Relaxed structures: Fdd2 Y3Ge5(001) on Fm-3m Pt(110)

2 cells of Y3Ge5(001) on 9 of Pt(110), with [1-10] along [3-3-2]; the film is strained by +2.5% and −3.3% in the plane and +0.4% along its normal. The learned potential PET-MAD placed the film on the substrate, for up to three pairs of terminations. DFT then relaxed up to 6 Å on each side of the interface, with the rest of the substrate held and the rest of the film rigid, and the same atoms of each slab alone.

The interface (40 Ge, 81 Pt and 24 Y atoms), relaxed in r2SCAN+rVV10:
145
Lattice="8.3482 3.9354 0 -8.3482 7.8708 0 0 0 38.4" pbc="T T F"
Pt -2.772 3.937 6.584
Pt 0.011 3.937 6.584
Pt 2.793 3.937 6.584
Pt 5.576 3.937 6.584
Pt -8.338 7.873 6.584
Pt -5.555 7.873 6.584
Pt -2.772 7.872 6.584
Pt 0.011 7.872 6.584
Pt 2.793 7.872 6.584
Pt -1.384 1.969 7.763
Pt 1.399 1.969 7.763
Pt -4.167 5.904 7.763
Pt -1.384 5.904 7.763
Pt 1.399 5.904 7.763
Pt 4.181 5.904 7.763
Pt -4.167 9.84 7.763
Pt -1.384 9.84 7.763
Pt 1.399 9.84 7.763
Pt 0.004 0.002 9.263
Pt -2.779 3.937 9.263
Pt 0.004 3.937 9.263
Pt 2.787 3.937 9.263
Pt 5.569 3.937 9.263
Pt -5.562 7.873 9.263
Pt -2.779 7.873 9.263
Pt 0.004 7.873 9.263
Pt 2.787 7.873 9.263
Pt -1.389 1.968 10.647
Pt 1.393 1.968 10.647
Pt 4.176 1.968 10.647
Pt -4.172 5.904 10.647
Pt -1.389 5.904 10.647
Pt 1.393 5.904 10.647
Pt 4.176 5.904 10.647
Pt -1.389 9.839 10.647
Pt 1.393 9.839 10.647
Pt 0 0 12.012
Pt -2.783 3.935 12.012
Pt 0 3.935 12.012
Pt 2.783 3.935 12.012
Pt 5.566 3.935 12.012
Pt -5.566 7.871 12.012
Pt -2.783 7.871 12.012
Pt 0 7.871 12.012
Pt 2.783 7.871 12.012
Pt -1.394 1.968 13.378
Pt 1.402 1.964 13.422
Pt -1.398 5.904 13.409
Pt 1.398 5.898 13.396
Pt -1.395 9.837 13.383
Pt 1.399 9.842 13.401
Pt 4.172 1.966 13.457
Pt -4.177 5.902 13.459
Pt 4.171 5.901 13.459
Pt 0.008 0.009 14.77
Pt -2.796 3.94 14.828
Pt 0.003 3.929 14.765
Pt 5.551 3.935 14.817
Pt -2.795 7.868 14.828
Pt 0.003 7.866 14.767
Pt 2.793 7.868 14.843
Pt 2.789 3.92 14.855
Pt -5.552 7.875 14.858
Pt -1.395 1.972 16.114
Pt -1.385 9.841 16.118
Pt 1.397 1.955 16.233
Pt -1.397 5.904 16.18
Pt 1.384 5.888 16.154
Pt 1.39 9.848 16.16
Pt -4.182 5.905 16.314
Pt 4.165 5.893 16.313
Pt -4.169 9.832 16.314
Pt -0.023 3.919 17.653
Pt 8.313 3.944 17.71
Pt -0.003 7.879 17.68
Pt 2.86 3.893 17.844
Pt 5.535 3.93 17.76
Pt -2.824 3.96 17.773
Pt -5.49 7.881 17.843
Pt -2.798 7.85 17.755
Pt 2.847 7.866 17.807
Ge -1.596 1.982 18.614
Ge 1.681 5.878 18.624
Ge -1.588 9.824 18.631
Ge 1.671 9.84 18.646
Ge 1.715 1.95 18.803
Ge -1.579 5.901 18.766
Y -4.039 3.848 20.331
Y 4.398 3.993 20.338
Y -3.985 7.814 20.287
Y 0.208 3.939 20.439
Y -8.155 7.829 20.506
Y 0.271 7.866 20.49
Ge -1.868 1.917 21.393
Ge -5.941 5.817 21.435
Ge 2.298 5.931 21.431
Ge -1.984 9.854 21.372
Ge -1.923 4.288 22.437
Ge -1.879 7.49 22.427
Ge 2.336 3.58 22.453
Ge -6.025 8.162 22.456
Ge 6.487 3.902 23.04
Ge 2.304 7.851 23.096
Y 4.402 5.873 23.749
Y 0.215 9.811 23.728
Y 0.177 1.997 23.805
Y 0.255 5.829 23.809
Y -3.986 5.945 23.835
Y -3.927 9.763 23.809
Ge -1.918 3.849 24.931
Ge 2.339 3.977 24.926
Ge -6.092 7.784 24.931
Ge -1.835 7.912 24.926
Ge 4.847 3.9 25.876
Ge 8.093 3.92 25.869
Ge 0.673 7.835 25.876
Ge 3.918 7.856 25.869
Ge 0.211 3.914 26.359
Ge -3.963 7.85 26.359
Y 2.294 1.944 27.2
Y -1.88 5.879 27.2
Y -1.892 1.971 27.287
Y 2.32 5.848 27.283
Y -6.066 5.907 27.287
Y -1.855 9.784 27.283
Ge -3.877 3.89 28.35
Ge -8.051 7.825 28.35
Ge 4.301 3.924 28.355
Ge 0.127 7.86 28.355
Ge 0.198 2.229 29.39
Ge 0.23 5.581 29.384
Ge -3.976 6.165 29.39
Ge -3.944 9.516 29.384
Ge 4.388 5.878 29.981
Ge 0.214 9.813 29.981
Y 6.475 3.909 30.587
Y 2.301 7.845 30.587
Y 2.285 3.83 30.804
Y -1.864 3.997 30.804
Y -1.889 7.765 30.804
Y -6.038 7.932 30.804
Ge 0.105 1.843 31.828
Ge -4.069 5.778 31.828
Ge 0.313 5.987 31.822
Ge -3.861 9.923 31.822

The strained slab of Fdd2 Y3Ge5(001) alone (40 Ge and 24 Y atoms), relaxed in r2SCAN+rVV10:
64
Lattice="8.3482 3.9354 0 -8.3482 7.8708 0 0 0 25.92" pbc="T T F"
Ge -1.79 2.034 6.509
Ge 2.212 5.777 6.509
Ge -5.963 5.969 6.51
Ge -1.961 9.712 6.509
Y -4.038 3.837 7.693
Y 4.459 3.973 7.69
Y -8.212 7.773 7.692
Y 0.286 7.908 7.691
Y 0.211 3.905 7.775
Y -3.963 7.841 7.775
Ge 2.297 1.937 8.126
Ge -1.877 5.872 8.131
Ge -1.91 1.886 8.92
Ge -6.084 5.822 8.92
Ge 2.33 5.923 8.919
Ge -1.845 9.86 8.919
Ge 2.337 3.729 10.032
Ge -1.912 4.079 10.036
Ge -1.836 7.666 10.033
Ge -6.086 8.016 10.036
Ge 6.474 3.904 10.516
Ge 2.3 7.84 10.516
Y 0.235 1.996 11.329
Y 0.189 5.815 11.329
Y -3.939 5.931 11.328
Y 4.387 5.871 11.251
Y -3.985 9.75 11.329
Y 0.213 9.807 11.251
Ge -1.918 3.842 12.493
Ge 2.339 3.97 12.488
Ge -6.092 7.777 12.493
Ge -1.835 7.905 12.488
Ge 4.847 3.893 13.437
Ge 8.092 3.913 13.431
Ge 0.673 7.828 13.437
Ge 3.918 7.849 13.431
Ge 0.211 3.907 13.921
Ge -3.963 7.843 13.921
Y 2.294 1.937 14.761
Y -1.892 1.964 14.848
Y 2.32 5.841 14.845
Y -6.066 5.9 14.848
Y -1.88 5.872 14.761
Y -1.854 9.777 14.845
Ge -3.877 3.883 15.911
Ge 4.301 3.917 15.917
Ge -8.051 7.818 15.911
Ge 0.127 7.853 15.917
Ge 0.23 5.574 16.945
Ge -3.944 9.509 16.945
Ge 0.198 2.223 16.952
Ge -3.976 6.158 16.952
Ge 4.388 5.87 17.543
Ge 0.214 9.806 17.543
Y 6.475 3.902 18.148
Y 2.301 7.838 18.148
Y 2.285 3.823 18.366
Y -1.864 3.99 18.366
Y -1.889 7.758 18.366
Y -6.038 7.925 18.366
Ge 0.105 1.836 19.39
Ge -4.069 5.771 19.39
Ge 0.313 5.981 19.383
Ge -3.861 9.916 19.383
